Relaxed point defects in IrGa2 (Fm-3m)

Each is one defect in a periodic cell, named by the atoms that it adds and removes. Nearby atoms may have rearranged, and its site needn't be the most stable one. Unless it was free, the lattice is the bulk crystal's, which may come from another functional.

One Ga vacancy (Ga31Ir16), relaxed in r2SCAN:
47
Lattice="-5.8779 5.8779 -5.8779 5.8779 5.8779 -5.8779 5.8779 -5.8779 -5.8779" pbc="T T T"
Ga 4.533 4.533 -16.154
Ir 3.02 3.02 -14.706
Ga 4.598 4.598 -13.415
Ga 4.284 1.459 -13.101
Ga 1.459 4.284 -13.101
Ir 5.889 3.02 -11.837
Ir 3.02 5.889 -11.837
Ir 2.539 0.4 -11.355
Ir 0.4 2.539 -11.355
Ga 4.284 -1.345 -10.296
Ga 4.544 1.469 -10.286
Ga 7.347 1.469 -10.286
Ga 10.15 1.469 -10.286
Ga -1.345 4.284 -10.296
Ga 4.284 4.284 -10.276
Ga 1.469 4.544 -10.286
Ga 1.469 7.347 -10.286
Ga 1.469 10.15 -10.286
Ir 0.4 0.4 -9.217
Ir 2.539 2.539 -9.217
Ir 5.797 5.797 -8.828
Ir 3.02 -2.95 -8.736
Ir 5.889 -0.081 -8.736
Ir -2.95 3.02 -8.736
Ir -0.081 5.889 -8.736
Ga 1.459 -1.345 -7.472
Ga -1.345 1.459 -7.472
Ga 4.284 1.48 -7.472
Ga 4.218 4.218 -7.537
Ga 1.48 4.284 -7.472
Ga 7.347 1.469 -7.347
Ga 1.469 7.347 -7.347
Ga 4.533 -4.398 -7.223
Ga 4.598 -1.659 -7.157
Ga 1.469 1.469 -7.211
Ga -4.398 4.533 -7.223
Ga -1.659 4.598 -7.157
Ir 5.797 2.928 -5.959
Ir 2.928 5.797 -5.959
Ir 3.02 -0.081 -5.867
Ir -0.081 3.02 -5.867
Ga 1.469 -1.469 -4.408
Ga -1.469 1.469 -4.408
Ga 1.469 1.469 -4.408
Ga 4.408 1.469 -4.408
Ga 1.469 4.408 -4.408
Ga 1.469 1.469 -1.606
